Relaxed structures: R-3m RbSmSe2(0001) on Fd-3m Si(111)

6 cells of RbSmSe2(0001) on 8 of Si(111), with [1-100] along [10-1]; the film is strained by +3.4% and +3.4% in the plane and −2.1% along its normal. The learned potential PET-MAD placed the film on the substrate, for up to three pairs of terminations. DFT then relaxed up to 6 Å on each side of the interface, with the rest of the substrate held and the rest of the film rigid, and the same atoms of each slab alone.

The interface (8 H, 18 Rb, 36 Se, 128 Si and 18 Sm atoms), relaxed in r2SCAN+rVV10:
208
Lattice="7.6806 0 0 0 13.3032 0 0 0 64" pbc="T T F"
H 0.012 0.006 7.001
H 3.852 0.006 7.001
H 1.932 3.332 7.001
H 5.772 3.332 7.001
H 0.012 6.657 7.001
H 3.852 6.657 7.001
H 1.932 9.983 7.001
H 5.772 9.983 7.001
Si 0.009 0.004 8.495
Si 3.849 0.004 8.495
Si 1.929 3.33 8.495
Si 5.769 3.33 8.495
Si 0.009 6.655 8.495
Si 3.849 6.655 8.495
Si 1.929 9.981 8.495
Si 5.769 9.981 8.495
Si 1.928 1.111 9.251
Si 5.768 1.111 9.251
Si 0.008 4.437 9.251
Si 3.848 4.437 9.251
Si 1.928 7.763 9.251
Si 5.768 7.763 9.251
Si 0.008 11.088 9.251
Si 3.848 11.088 9.251
Si 1.929 1.112 11.6
Si 5.77 1.112 11.6
Si 0.009 4.438 11.6
Si 3.85 4.438 11.6
Si 1.929 7.764 11.6
Si 5.77 7.764 11.6
Si 0.009 11.09 11.6
Si 3.85 11.09 11.6
Si 0.01 2.22 12.38
Si 3.85 2.22 12.38
Si 1.93 5.546 12.38
Si 5.77 5.546 12.38
Si 0.01 8.872 12.38
Si 3.85 8.872 12.38
Si 1.93 12.198 12.38
Si 5.77 12.198 12.38
Si 0 2.217 14.726
Si 3.84 2.217 14.726
Si 1.92 5.543 14.726
Si 5.76 5.543 14.726
Si 0 8.869 14.726
Si 3.84 8.869 14.726
Si 1.92 12.195 14.726
Si 5.76 12.195 14.726
Si 0 0 15.51
Si 3.84 0 15.51
Si 1.92 3.326 15.51
Si 5.76 3.326 15.51
Si 0 6.652 15.51
Si 3.84 6.652 15.51
Si 1.92 9.977 15.51
Si 5.76 9.977 15.51
Si 0 0 17.862
Si 3.84 0 17.862
Si 1.92 3.326 17.862
Si 5.76 3.326 17.862
Si 0 6.652 17.862
Si 3.84 6.652 17.862
Si 1.92 9.977 17.862
Si 5.76 9.977 17.862
Si 1.92 1.109 18.646
Si 5.76 1.109 18.646
Si 0 4.434 18.646
Si 3.84 4.434 18.646
Si 1.92 7.76 18.646
Si 5.76 7.76 18.646
Si 0 11.086 18.646
Si 3.84 11.086 18.646
Si 1.92 1.109 20.997
Si 5.76 1.109 20.997
Si 0 4.434 20.997
Si 3.84 4.434 20.997
Si 1.92 7.76 20.997
Si 5.76 7.76 20.997
Si 0 11.086 20.997
Si 3.84 11.086 20.997
Si 0 2.217 21.781
Si 3.84 2.217 21.781
Si 1.92 5.543 21.781
Si 5.76 5.543 21.781
Si 0 8.869 21.781
Si 3.84 8.869 21.781
Si 1.92 12.195 21.781
Si 5.76 12.195 21.781
Si 0 2.217 24.133
Si 3.84 2.217 24.133
Si 1.92 5.543 24.133
Si 5.76 5.543 24.133
Si 0 8.869 24.133
Si 3.84 8.869 24.133
Si 1.92 12.195 24.133
Si 5.76 12.195 24.133
Si 0 0 24.917
Si 3.84 0 24.917
Si 1.92 3.326 24.917
Si 5.76 3.326 24.917
Si 0 6.652 24.917
Si 3.84 6.652 24.917
Si 1.92 9.977 24.917
Si 5.76 9.977 24.917
Si 1.898 3.335 27.277
Si 5.753 3.329 27.267
Si 0.013 6.659 27.279
Si 3.838 6.661 27.273
Si 1.903 9.972 27.284
Si 5.763 9.98 27.273
Si 0.017 13.298 27.28
Si 3.83 13.297 27.262
Si 5.754 1.099 28.009
Si 3.834 4.437 28.033
Si 3.838 11.079 28.043
Si 1.94 1.128 28.072
Si 7.65 4.45 28.073
Si 1.937 7.768 28.103
Si 5.761 7.761 28.052
Si 7.662 11.092 28.096
Si 5.836 1.086 30.389
Si 3.73 4.451 30.416
Si 3.712 11.093 30.44
Si 1.809 1.004 30.45
Si 0.103 4.35 30.451
Si 1.797 7.639 30.49
Si 5.882 7.795 30.452
Si 0.131 10.976 30.48
Si 3.798 2.144 30.685
Si 5.788 5.491 30.696
Si 3.795 8.787 30.69
Si 5.792 12.088 30.692
Si 7.667 2.185 31.32
Si 1.902 5.492 31.46
Si 0.033 8.851 31.501
Si 1.904 12.193 31.464
Rb 0.943 2.286 34.599
Rb 0.758 6.748 34.573
Rb 0.728 11.078 34.579
Se 2.063 0.036 36.739
Se 5.954 2.272 36.739
Se 2.068 4.506 36.754
Se 5.921 6.707 36.764
Se 2.052 8.921 36.751
Se 5.916 11.136 36.77
Sm 7.181 0.058 38.235
Sm 3.397 2.269 38.188
Sm 7.18 4.486 38.238
Sm 3.382 6.709 38.202
Sm 3.375 11.139 38.199
Sm 7.17 8.921 38.256
Se 4.626 0.06 39.759
Se 0.824 2.269 39.76
Se 4.628 4.482 39.761
Se 0.81 6.703 39.774
Se 4.62 8.923 39.774
Se 0.809 11.144 39.772
Rb 2.08 0.054 42.072
Rb 5.92 2.271 42.072
Rb 2.08 4.488 42.072
Rb 5.92 6.705 42.072
Rb 2.08 8.923 42.072
Rb 5.92 11.14 42.072
Se 7.2 0.054 44.402
Se 3.36 2.271 44.402
Se 7.2 4.488 44.402
Se 3.36 6.706 44.402
Se 7.2 8.923 44.402
Se 3.36 11.14 44.402
Sm 4.642 0.055 45.942
Sm 0.802 2.272 45.942
Sm 4.642 4.489 45.942
Sm 0.802 6.706 45.942
Sm 4.642 8.923 45.942
Sm 0.802 11.141 45.942
Se 2.081 0.052 47.481
Se 5.921 2.27 47.481
Se 2.081 4.487 47.481
Se 5.921 6.704 47.481
Se 2.081 8.921 47.481
Se 5.921 11.138 47.481
Rb 7.2 0.054 49.812
Rb 3.36 2.271 49.812
Rb 7.2 4.488 49.812
Rb 3.36 6.705 49.812
Rb 7.2 8.923 49.812
Rb 3.36 11.14 49.812
Se 4.64 0.054 52.142
Se 0.799 2.271 52.142
Se 4.64 4.488 52.142
Se 0.799 6.706 52.142
Se 4.64 8.923 52.142
Se 0.799 11.14 52.142
Sm 2.114 0.052 53.592
Sm 5.884 2.268 53.644
Sm 2.114 4.486 53.592
Sm 5.884 6.702 53.644
Sm 2.114 8.921 53.592
Sm 5.884 11.136 53.644
Se 7.208 0.051 55.09
Se 3.358 2.268 55.065
Se 7.208 4.486 55.09
Se 3.358 6.703 55.065
Se 7.208 8.92 55.09
Se 3.358 11.137 55.065
Rb 0.821 2.266 57.108
Rb 0.821 6.7 57.108
Rb 0.821 11.135 57.108

The strained slab of R-3m RbSmSe2(0001) alone (18 Rb, 36 Se and 18 Sm atoms), relaxed in r2SCAN+rVV10:
72
Lattice="7.6806 0 0 0 13.3032 0 0 0 35.84" pbc="T T F"
Rb 0.769 2.274 6.706
Rb 0.769 6.708 6.706
Rb 0.77 11.142 6.706
Se 2.066 0.056 8.671
Se 5.927 2.274 8.71
Se 2.066 4.491 8.671
Se 5.927 6.708 8.71
Se 2.066 8.925 8.671
Se 5.927 11.142 8.71
Sm 7.169 0.056 10.241
Sm 3.392 2.273 10.183
Sm 7.169 4.491 10.241
Sm 3.392 6.707 10.183
Sm 7.168 8.925 10.241
Sm 3.392 11.142 10.183
Se 4.616 0.056 11.732
Se 0.821 2.273 11.734
Se 4.616 4.491 11.732
Se 0.821 6.708 11.734
Se 4.616 8.925 11.732
Se 0.821 11.142 11.734
Rb 2.079 0.056 14.053
Rb 5.919 2.274 14.053
Rb 2.079 4.491 14.053
Rb 5.919 6.708 14.053
Rb 2.079 8.925 14.053
Rb 5.919 11.142 14.053
Se 7.199 0.057 16.383
Se 3.358 2.274 16.383
Se 7.199 4.491 16.383
Se 3.358 6.708 16.383
Se 7.199 8.925 16.383
Se 3.358 11.143 16.383
Sm 4.641 0.057 17.923
Sm 0.8 2.274 17.923
Sm 4.641 4.492 17.923
Sm 0.8 6.709 17.923
Sm 4.641 8.926 17.923
Sm 0.8 11.143 17.923
Se 2.08 0.055 19.462
Se 5.92 2.272 19.462
Se 2.08 4.489 19.462
Se 5.92 6.707 19.462
Se 2.08 8.924 19.462
Se 5.92 11.141 19.462
Rb 7.199 0.056 21.793
Rb 3.359 2.274 21.793
Rb 7.199 4.491 21.793
Rb 3.359 6.708 21.793
Rb 7.199 8.925 21.793
Rb 3.359 11.142 21.793
Se 4.638 0.057 24.124
Se 0.798 2.274 24.124
Se 4.638 4.491 24.124
Se 0.798 6.708 24.124
Se 4.638 8.925 24.124
Se 0.798 11.143 24.124
Sm 2.112 0.055 25.573
Sm 5.883 2.27 25.625
Sm 2.112 4.489 25.573
Sm 5.883 6.705 25.625
Sm 2.112 8.923 25.573
Sm 5.883 11.139 25.625
Se 3.357 2.271 27.046
Se 3.357 6.705 27.046
Se 3.357 11.14 27.046
Se 7.206 0.054 27.071
Se 7.206 4.488 27.071
Se 7.206 8.922 27.071
Rb 0.819 2.269 29.089
Rb 0.819 6.703 29.089
Rb 0.819 11.137 29.089
